Relaxed crystal structures

PtSb (P63/mmc), relaxed in r2SCAN:
{"group": "P6_3/mmc", "cell": {"a": 4.179, "c": 5.528}, "sites": [["Pt", "2a", 0, 0, 0], ["Sb", "2c", "1/3", "2/3", 0.25]]}

Pt2BiSb (P-6m2), relaxed in r2SCAN:
{"group": "P-6m2", "cell": {"a": 4.281, "c": 5.541}, "sites": [["Pt", "2g", 0, 0, 0.2449], ["Sb", "1c", "1/3", "2/3", 0], ["Bi", "1f", "2/3", "1/3", 0.5]]}

MgAgSb (P4/nmm), relaxed in r2SCAN:
{"group": "P4/nmm", "origin": 1, "cell": {"a": 4.392, "c": 6.902}, "sites": [["Ag", "2a", 0, 0, 0], ["Mg", "2c", 0, 0.5, 0.3044], ["Sb", "2c", 0, 0.5, 0.7215]]}

MgPd2Sb (Fm-3m), relaxed in r2SCAN:
{"group": "Fm-3m", "cell": {"a": 6.49}, "sites": [["Mg", "4a", 0, 0, 0], ["Pd", "8c", 0.25, 0.25, 0.25], ["Sb", "4b", 0.5, 0.5, 0.5]]}

MgPt2Bi2 (I4/mmm), relaxed in r2SCAN:
{"group": "I4/mmm", "cell": {"a": 3.345, "c": 19.219}, "sites": [["Mg", "2a", 0, 0, 0], ["Pt", "4e", 0, 0, 0.422], ["Bi", "4e", 0, 0, 0.1667]]}

MgPt2Bi (Fm-3m), relaxed in r2SCAN:
{"group": "Fm-3m", "cell": {"a": 6.672}, "sites": [["Mg", "4a", 0, 0, 0], ["Pt", "8c", 0.25, 0.25, 0.25], ["Bi", "4b", 0.5, 0.5, 0.5]]}

Mg2PtAu3 (P4/mmm), relaxed in r2SCAN:
{"group": "P4/mmm", "cell": {"a": 3.109, "c": 10.418}, "sites": [["Pt", "1a", 0, 0, 0], ["Mg", "2h", 0.5, 0.5, 0.1552], ["Au", "2g", 0, 0, 0.3194], ["Au", "1d", 0.5, 0.5, 0.5]]}

MgPtAu4 (Cmmm), relaxed in r2SCAN:
{"group": "Cmmm", "cell": {"a": 3.986, "b": 12.346, "c": 4.109}, "sites": [["Mg", "2a", 0, 0, 0], ["Pt", "2c", 0.5, 0, 0.5], ["Au", "4i", 0, 0.3409, 0], ["Au", "4j", 0, 0.1648, 0.5]]}

MgPtAu4 (P-6), relaxed in r2SCAN:
{"group": "P-6", "cell": {"a": 4.99, "c": 4.727}, "sites": [["Mg", "1a", 0, 0, 0], ["Pt", "1c", "1/3", "2/3", 0], ["Au", "1e", "2/3", "1/3", 0], ["Au", "3k", 0.3316, -0.0045, 0.5]]}

MgPtAu4 (Amm2), relaxed in r2SCAN:
{"group": "Amm2", "cell": {"a": 4.094, "b": 4.013, "c": 12.319}, "sites": [["Mg", "2a", 0, 0, 0], ["Pt", "2a", 0, 0, 0.3454], ["Au", "2a", 0, 0, 0.668], ["Au", "2b", 0.5, 0, 0.505], ["Au", "2b", 0.5, 0, 0.1738], ["Au", "2b", 0.5, 0, 0.8402]]}

MgPtAu4 (Cm), relaxed in r2SCAN:
{"group": "Cm", "cell": {"a": 9.218, "b": 4.049, "c": 5.751, "beta": 109.46}, "sites": [["Mg", "2a", 0, 0, 0], ["Pt", "2a", 0.6655, 0, 0.8435], ["Au", "2a", 0.3374, 0, 0.6823], ["Au", "2a", 0.0023, 0, 0.5099], ["Au", "2a", 0.6618, 0, 0.3344], ["Au", "2a", 0.3308, 0, 0.1702]]}
